Relaxed structures from a DFT study of a stack of HfO2/SiO2 on Si0.75Ge0.25(001) strained to Si

They can include metastable forms and reference structures, such as a clean host or a free molecule. Learned potentials proposed many of the starting structures, and made any amorphous part.

A periodic cell (Ge22H4Hf33O130Si100), relaxed in r2SCAN:
289
Lattice="10.8885 0 0 0 10.8885 0 1.0626 -0.3853 38.1647" pbc="T T T"
O 2.842 2.769 0.081
O 8.31 8.139 0.129
Si 4.048 3.865 0.225
Si 9.476 9.274 0.202
Si 1.593 1.752 0.329
Si 1.998 7.061 0.295
Si 4.069 9.393 0.281
Si 7.205 6.984 0.403
Si 7.502 1.805 0.488
Si 9.142 3.575 0.487
Ge 2.826 0.06 1.543
Si 0.243 8.141 1.501
Si 8.514 0.054 1.637
Si 5.676 2.777 1.61
Si 3.07 5.509 1.64
Ge 5.587 8.184 1.631
Ge 8.302 5.393 1.735
Ge 0.066 2.757 1.766
Si 4.293 1.379 2.939
Ge 1.556 4.214 2.998
Si 9.807 6.793 2.963
Si 1.518 9.525 2.971
Ge 7.019 9.617 2.97
Si 6.914 4.094 3.136
Si 4.334 6.81 3.111
Si 9.765 1.296 3.176
Ge 8.401 8.163 4.349
Si 5.612 0.044 4.374
Ge 2.931 2.739 4.358
Si 8.344 2.716 4.428
Si 0.201 5.51 4.436
Si 2.91 8.203 4.37
Si 0.257 -0.043 4.471
Si 5.649 5.476 4.515
Si 1.587 1.37 5.804
Si 6.974 1.371 5.755
Si 4.256 4.108 5.786
Si 9.733 4.099 5.78
Si 7.04 6.834 5.824
Si 1.565 6.856 5.757
Si 9.739 9.522 5.776
Si 4.284 9.551 5.769
Ge 8.354 0.006 7.138
Ge 5.609 2.72 7.146
Si 2.964 0.045 7.167
Si 0.207 2.735 7.16
Ge 2.904 5.484 7.163
Si 8.407 5.476 7.172
Si 5.655 8.197 7.166
Ge 11.067 8.15 7.172
Si 9.734 1.373 8.528
Ge 6.996 4.123 8.542
Si 4.314 6.822 8.547
Ge 1.567 9.57 8.544
Si 4.29 1.374 8.588
Si 1.54 4.107 8.55
Si 9.721 6.801 8.601
Si 7.006 9.538 8.564
Si 5.687 0.03 9.936
Si 11.034 0.004 9.913
Si 2.945 2.795 9.903
Si 5.629 5.471 9.947
Si 8.357 8.185 9.946
Ge 8.355 2.702 9.951
Si 11.092 5.449 9.952
Ge 2.959 8.177 9.958
Si 1.549 1.398 11.137
Si 9.698 4.114 11.289
Si 1.558 6.807 11.33
Si 6.981 6.831 11.293
Si 4.369 9.563 11.291
Si 6.998 1.344 11.399
Si 4.306 4.115 11.361
Si 9.692 9.545 11.356
Ge 2.953 0.107 12.513
Ge 11.052 2.659 12.551
Si 2.972 5.533 12.708
Ge 8.329 5.475 12.699
Si 11.091 8.18 12.685
Si 8.332 -0.024 12.803
Si 5.656 2.731 12.766
Ge 5.677 8.191 12.754
Ge 1.558 4.072 13.892
Si 1.641 9.595 13.881
Si 4.282 1.33 14.082
Si 9.763 1.318 14.072
Si 9.739 6.848 14.085
Si 6.979 4.101 14.167
Si 4.231 6.909 14.192
Ge 7.029 9.522 14.356
Si 2.635 2.5 15.238
Si 10.913 5.21 15.241
Si 0.54 0.173 15.306
Si 8.706 2.966 15.329
Si 3.251 8.767 15.36
Si 5.048 10.416 15.408
Si 5.833 5.755 15.455
Si 8.247 7.831 15.633
O 1.564 1.372 15.75
O 9.811 4.099 15.808
O 7.057 6.747 15.894
H 0.793 5.82 16.347
O 3.063 3.3 16.585
O 8.168 2.19 16.666
O 11.179 10.241 16.712
H 5.285 -0.04 16.816
O 2.465 8.643 16.83
O 5.109 5.405 16.875
O 8.893 8.07 17.13
Si 1.266 9.357 17.685
Si 2.589 3.374 18.129
O 6.468 3.544 18.054
Si 7.853 2.711 18.166
O 1.063 3.967 18.238
O 10.027 5.902 18.167
Si 5.309 4.648 18.281
Si 9.78 7.491 18.368
O 11.212 8.244 18.387
O 9.221 3.459 18.66
O 2.68 1.896 18.752
O 3.821 4.216 18.8
Si 10.498 4.481 18.814
O 1.954 10.259 18.84
O 7.446 1.493 19.123
O 5.944 5.573 19.451
Si 2.059 0.75 19.688
O 8.997 7.731 19.798
O 11.445 1.27 20.052
O 6.659 10.065 20.143
Si 7.524 0.541 20.414
O 10.724 4.726 20.386
O 9.119 0.249 20.604
O 2.919 0.561 21.038
Si 6.382 5.182 20.965
Si 10.382 1.025 21.218
O 7.826 4.524 21.236
Si 9.19 7.984 21.392
Hf 5.993 8.793 21.473
O 5.279 4.149 21.593
O 6.379 6.653 21.671
O 7.065 1.208 21.804
O 3.245 5.748 21.823
O 10.361 8.946 21.75
Hf 9.711 4.455 21.991
O 4.142 8.221 22.043
O 10.023 2.409 22.063
O 9.316 6.573 22.244
O 7.85 8.565 22.219
O 2.847 3.131 22.325
Si 3.883 4.355 22.35
O 1.543 7.687 22.312
O 11.038 0.272 22.498
Si 3.007 7.175 22.53
O 5.385 10.269 22.736
Hf 3.141 1.023 22.948
O 11.286 4.805 23.306
Hf 0.687 9.225 23.287
Hf 7.575 6.628 23.495
O 2.579 9.945 23.451
Hf 6.572 0.841 23.694
O 4.896 1.948 23.743
O 1.584 1.804 23.894
O 3.834 4.59 24.008
O 6.463 4.998 23.978
Hf 10.429 1.53 24.119
O 8.853 4.854 24.111
O 8.402 1.971 24.165
O 3.34 7.197 24.206
O 5.873 7.606 24.202
Hf 1.84 3.818 24.333
Hf 4.432 9.184 24.287
O 11.456 7.818 24.821
Hf 10.423 6.022 24.893
O 8.724 7.443 24.948
O 10.629 10.591 24.894
Hf 5.032 5.912 25.143
O 6.214 10.137 25.05
O 3.71 0.326 25.217
Hf 7.496 3.596 25.172
O 10.993 3.063 25.418
O 1.373 5.469 25.627
O 6.574 1.661 25.705
Hf 4.535 2.187 25.88
O 2.71 3 26.058
O 5.581 4 26.089
Hf 2.15 7.306 26.169
O 3.709 8.761 26.189
O 6.693 6.26 26.482
O 3.753 6.012 26.667
O 8.596 9.758 26.682
O 9.783 5.983 26.768
Hf 6.812 -0.257 26.915
Hf 8.291 7.575 26.943
Hf 10.515 10.408 26.949
O 1.449 0.764 27.008
O 1.274 9.108 27.028
O 7.989 3.745 27.064
Hf 3.013 10.462 27.063
O 9.917 1.441 27.191
Hf 0.932 2.703 27.315
O 4.685 0.878 27.511
O 6.487 8.804 27.715
Hf 6.503 4.903 28.05
O 1.937 6.891 28.23
O 9.966 7.933 28.179
O 7.26 1.12 28.349
O 10.383 3.901 28.36
Hf 8.87 2.483 28.535
O 2.234 3.778 28.477
O 4.898 3.656 28.611
Hf 3.372 5.459 28.651
O 8.016 6.16 28.706
Hf 9.948 5.842 28.909
O 5.217 6.376 29.006
O 2.764 9.708 29.025
O 10.612 10.322 29.032
Hf 0.826 8.499 29.136
Hf 5.591 1.868 29.361
O 0.917 1.855 29.505
Hf 5.758 8.315 29.546
O 7.292 3.457 29.56
O 5.403 10.471 29.817
O 3.722 1.494 30.053
O 11.061 6.924 30.272
O 9.27 1.868 30.43
Hf 2.349 2.956 30.358
O 2.897 5.099 30.538
O 7.375 8.192 30.524
Hf 10.892 0.477 30.742
Hf 3.6 10.349 30.677
O 9.529 4.654 30.892
O 4.395 8.456 31.045
O 0.911 9.349 31.045
O 5.843 2.492 31.394
Hf 7.921 3.23 31.551
O 1.939 0.844 31.758
O 1.046 3.675 31.809
Si 10.567 4.491 32.111
Si 7.702 8.391 32.093
O 3.493 3.367 32.228
O 7.064 4.916 32.225
Hf 11.155 7.856 32.299
O 9.872 0.081 32.434
O 2.383 7.199 32.416
O 9.162 7.83 32.36
O 7.453 9.939 32.465
Hf 2.504 5.171 32.615
Si 4.824 2.588 32.67
O 7.797 1.693 32.785
O 11.224 5.8 32.779
O 6.49 7.578 32.909
O 3.203 9.824 32.856
O 4.254 1.104 33.04
Si 8.399 0.233 33.077
Si 2.74 0.463 33.146
O 4.714 5.93 33.094
Hf 4.044 7.938 33.116
O 9.744 3.573 33.209
Si 6.364 5.925 33.241
O 5.432 3.308 34.002
O 11.188 8.71 34.089
O 1.916 0.769 34.463
O 2.428 5.176 34.577
O 8.252 0.049 34.701
O 7.175 5.825 34.655
Si 9.966 3.421 34.871
O 3.405 7.59 34.973
O 11.495 2.873 35.206
O 8.775 2.493 35.411
O 9.627 4.901 35.412
O 9.249 7.457 35.394
O 3.477 2.533 35.479
Si 5.104 2.786 35.529
Si 10.748 8.125 35.52
Si 1.944 1.952 35.583
Si 8.478 6.048 35.611
Si 2.428 6.428 35.598
Si 7.794 1.225 35.71
O 6.181 1.552 35.663
O 11.809 6.959 35.879
O 5.439 3.781 36.781
O 10.809 9.2 36.769
O 1.849 1.264 37.046
O 2.838 5.855 37.068
O 7.866 5.972 37.114
O 8.116 0.761 37.214
H 5.785 9.581 37.24
H 10.704 3.627 37.334
O 4.017 7.91 37.97

A periodic cell (Ge22H4Hf33O130Si100), relaxed in HSE06:
289
Lattice="10.8885 0 0 0 10.8885 0 1.0626 -0.3853 38.1647" pbc="T T T"
O 2.843 2.758 0.107
Si 4.046 3.853 0.239
O 8.313 8.133 0.156
Si 9.478 9.265 0.216
Si 1.597 1.74 0.343
Si 1.999 7.062 0.301
Si 4.067 9.39 0.294
Si 7.205 6.981 0.415
Si 7.496 1.798 0.507
Si 9.132 3.562 0.508
Si 0.245 8.134 1.512
Si 8.513 0.046 1.645
Ge 2.826 0.053 1.561
Si 5.673 2.77 1.627
Si 3.068 5.505 1.643
Ge 5.584 8.178 1.642
Ge 8.299 5.386 1.749
Ge 0.062 2.748 1.775
Si 4.293 1.372 2.952
Ge 1.554 4.211 3
Si 9.809 6.786 2.97
Si 1.516 9.517 2.983
Ge 7.016 9.612 2.978
Si 6.91 4.088 3.147
Si 4.331 6.8 3.119
Si 9.762 1.286 3.184
Si 5.61 0.038 4.382
Ge 2.927 2.735 4.361
Si 8.343 2.71 4.431
Si 0.198 5.504 4.44
Si 2.909 8.196 4.375
Ge 8.4 8.156 4.351
Si 5.646 5.469 4.523
Si 0.255 10.839 4.478
Si 1.584 1.366 5.807
Si 6.972 1.366 5.756
Si 4.253 4.103 5.789
Si 9.731 4.093 5.781
Si 7.038 6.828 5.828
Si 1.563 6.851 5.756
Si 4.282 9.545 5.772
Si 9.737 9.516 5.778
Ge 8.352 0.001 7.137
Ge 5.607 2.715 7.145
Si 2.963 0.041 7.165
Si 0.205 2.73 7.159
Ge 2.901 5.48 7.162
Si 8.407 5.47 7.17
Ge 11.065 8.144 7.171
Si 5.654 8.193 7.166
Si 9.733 1.369 8.524
Si 1.537 4.102 8.547
Ge 6.995 4.119 8.539
Si 4.314 6.818 8.543
Ge 1.566 9.566 8.54
Si 4.288 1.368 8.587
Si 9.719 6.795 8.599
Si 7.004 9.533 8.56
Si 5.686 0.025 9.93
Si 11.031 0 9.906
Ge 8.354 2.697 9.947
Si 2.942 2.792 9.896
Si 11.091 5.444 9.947
Si 5.626 5.467 9.94
Si 8.356 8.181 9.938
Ge 2.959 8.174 9.953
Si 1.546 1.394 11.124
Si 9.698 4.112 11.28
Si 1.557 6.803 11.322
Si 6.978 6.828 11.278
Si 9.69 9.541 11.345
Si 4.371 9.56 11.284
Si 6.995 1.339 11.393
Si 4.303 4.112 11.351
Ge 2.953 0.106 12.499
Ge 11.05 2.654 12.539
Si 2.975 5.534 12.696
Ge 8.326 5.474 12.683
Ge 5.679 8.187 12.743
Si 11.089 8.177 12.672
Si 8.331 -0.029 12.79
Si 5.652 2.729 12.753
Ge 1.559 4.071 13.873
Si 1.64 9.59 13.863
Si 4.281 1.328 14.069
Si 9.76 1.312 14.058
Si 6.976 4.1 14.147
Si 9.734 6.848 14.068
Si 4.234 6.907 14.182
Ge 7.031 9.517 14.342
Si 2.632 2.498 15.222
Si 10.904 5.205 15.216
Si 0.541 0.171 15.284
Si 8.697 2.963 15.307
Si 3.254 8.767 15.338
Si 5.839 5.753 15.442
Si 5.048 10.412 15.384
Si 8.248 7.827 15.623
O 1.56 1.371 15.717
O 9.801 4.097 15.771
O 7.06 6.745 15.876
H 0.773 5.809 16.331
O 8.16 2.198 16.647
O 3.049 3.293 16.573
O 11.19 10.244 16.692
H 5.285 -0.049 16.793
O 2.474 8.653 16.811
O 5.126 5.393 16.863
O 8.896 8.064 17.118
Si 1.276 9.364 17.665
Si 7.857 2.711 18.15
Si 2.583 3.378 18.115
O 6.466 3.533 18.058
O 1.064 3.981 18.232
O 10.041 5.913 18.166
Si 5.311 4.641 18.27
Si 9.791 7.5 18.356
O 11.22 8.253 18.362
O 9.22 3.473 18.629
O 2.662 1.905 18.745
O 3.821 4.213 18.777
Si 10.498 4.487 18.804
O 1.959 10.266 18.822
O 7.47 1.491 19.111
O 5.94 5.562 19.445
Si 2.052 0.752 19.675
O 9.02 7.747 19.789
O 11.436 1.252 20.045
O 6.655 10.073 20.13
Si 7.522 0.543 20.404
O 10.707 4.711 20.377
O 9.113 0.247 20.614
O 2.913 0.573 21.023
Si 6.371 5.183 20.962
Si 10.379 1.021 21.216
O 7.81 4.528 21.246
Si 9.19 7.981 21.386
Hf 5.988 8.792 21.453
O 5.264 4.161 21.594
O 6.364 6.654 21.662
O 7.054 1.21 21.79
O 3.235 5.76 21.832
O 10.348 8.94 21.782
Hf 9.7 4.455 21.987
O 4.145 8.227 22.043
O 10.023 2.405 22.058
O 9.306 6.567 22.229
O 7.841 8.551 22.197
O 2.841 3.147 22.331
O 1.55 7.706 22.313
Si 3.874 4.37 22.355
O 11.036 0.274 22.496
Si 3.008 7.189 22.534
O 5.408 10.253 22.735
Hf 3.124 1.034 22.932
O 11.266 4.8 23.31
Hf 0.692 9.234 23.294
O 2.588 9.958 23.444
Hf 7.566 6.629 23.485
Hf 6.569 0.845 23.68
O 4.879 1.931 23.732
O 1.576 1.818 23.881
O 3.83 4.599 24.009
O 6.459 5.005 23.987
Hf 10.427 1.541 24.111
O 8.843 4.861 24.106
O 8.396 1.98 24.161
O 3.34 7.21 24.206
O 5.871 7.603 24.208
Hf 1.833 3.828 24.336
Hf 4.437 9.191 24.287
O 11.452 7.826 24.823
Hf 10.414 6.029 24.889
O 8.717 7.434 24.942
O 10.633 10.61 24.896
O 6.212 10.152 25.052
O 3.704 0.327 25.23
Hf 7.488 3.604 25.176
Hf 5.032 5.913 25.152
O 10.995 3.06 25.42
O 1.365 5.481 25.615
O 6.564 1.674 25.684
Hf 4.527 2.183 25.866
O 2.704 3.003 26.052
O 5.574 4.003 26.093
Hf 2.147 7.312 26.171
O 3.7 8.77 26.186
O 6.689 6.263 26.491
O 3.744 6.021 26.669
O 8.602 9.761 26.68
O 9.778 5.991 26.765
Hf 6.819 -0.25 26.913
Hf 8.293 7.574 26.942
O 1.451 0.767 27.02
O 1.274 9.115 27.034
Hf 10.521 10.422 26.95
O 7.976 3.747 27.071
Hf 3.013 10.464 27.073
O 9.923 1.45 27.204
Hf 0.93 2.705 27.32
O 4.685 0.893 27.508
O 6.498 8.818 27.722
Hf 6.503 4.912 28.058
O 1.933 6.894 28.227
O 9.967 7.926 28.181
O 7.253 1.133 28.34
O 10.379 3.907 28.361
Hf 8.866 2.491 28.54
O 2.235 3.777 28.48
O 4.901 3.675 28.631
Hf 3.371 5.462 28.653
O 8.018 6.167 28.706
Hf 9.95 5.851 28.906
O 5.21 6.391 29.006
O 2.765 9.709 29.035
O 10.615 10.32 29.03
Hf 0.824 8.502 29.137
Hf 5.589 1.875 29.362
O 0.915 1.861 29.521
O 7.291 3.457 29.57
Hf 5.763 8.328 29.552
O 5.398 10.477 29.809
O 3.724 1.5 30.058
O 11.058 6.928 30.272
O 9.26 1.861 30.428
Hf 2.35 2.962 30.362
O 2.887 5.097 30.536
O 7.374 8.209 30.536
Hf 10.887 0.476 30.743
Hf 3.604 10.359 30.684
O 9.538 4.636 30.916
O 0.896 9.348 31.044
O 4.409 8.475 31.058
O 5.85 2.484 31.405
Hf 7.923 3.229 31.559
O 1.941 0.835 31.762
O 1.06 3.675 31.825
Si 10.58 4.483 32.13
Si 7.711 8.399 32.101
O 3.507 3.378 32.221
O 7.071 4.912 32.247
Hf 11.158 7.854 32.303
O 9.877 0.088 32.438
O 2.396 7.203 32.421
O 9.169 7.837 32.358
O 7.464 9.942 32.484
Hf 2.513 5.177 32.618
Si 4.826 2.588 32.674
O 7.812 1.696 32.795
O 11.239 5.8 32.774
O 6.506 7.58 32.916
O 3.21 9.83 32.861
O 4.246 1.109 33.039
Si 8.409 0.238 33.088
O 4.731 5.943 33.104
Hf 4.054 7.943 33.123
Si 2.739 0.463 33.151
O 9.773 3.572 33.239
Si 6.379 5.931 33.253
O 5.424 3.298 34.013
O 11.184 8.701 34.098
O 1.917 0.773 34.467
O 2.441 5.191 34.578
O 8.264 0.053 34.71
O 7.187 5.834 34.666
Si 9.983 3.417 34.897
O 3.419 7.598 34.979
O 11.508 2.869 35.241
O 8.796 2.483 35.428
O 9.627 4.891 35.439
O 9.264 7.446 35.412
O 3.485 2.515 35.497
Si 5.109 2.773 35.54
Si 10.757 8.12 35.531
Si 1.954 1.94 35.6
Si 8.486 6.044 35.628
Si 2.444 6.438 35.601
Si 7.806 1.224 35.721
O 6.195 1.55 35.665
O 11.828 6.967 35.886
O 5.44 3.758 36.797
O 10.812 9.187 36.785
O 1.866 1.242 37.057
O 2.848 5.865 37.071
O 7.867 5.977 37.126
O 8.113 0.766 37.229
H 5.782 9.58 37.254
H 10.684 3.609 37.352
O 4.011 7.916 37.987
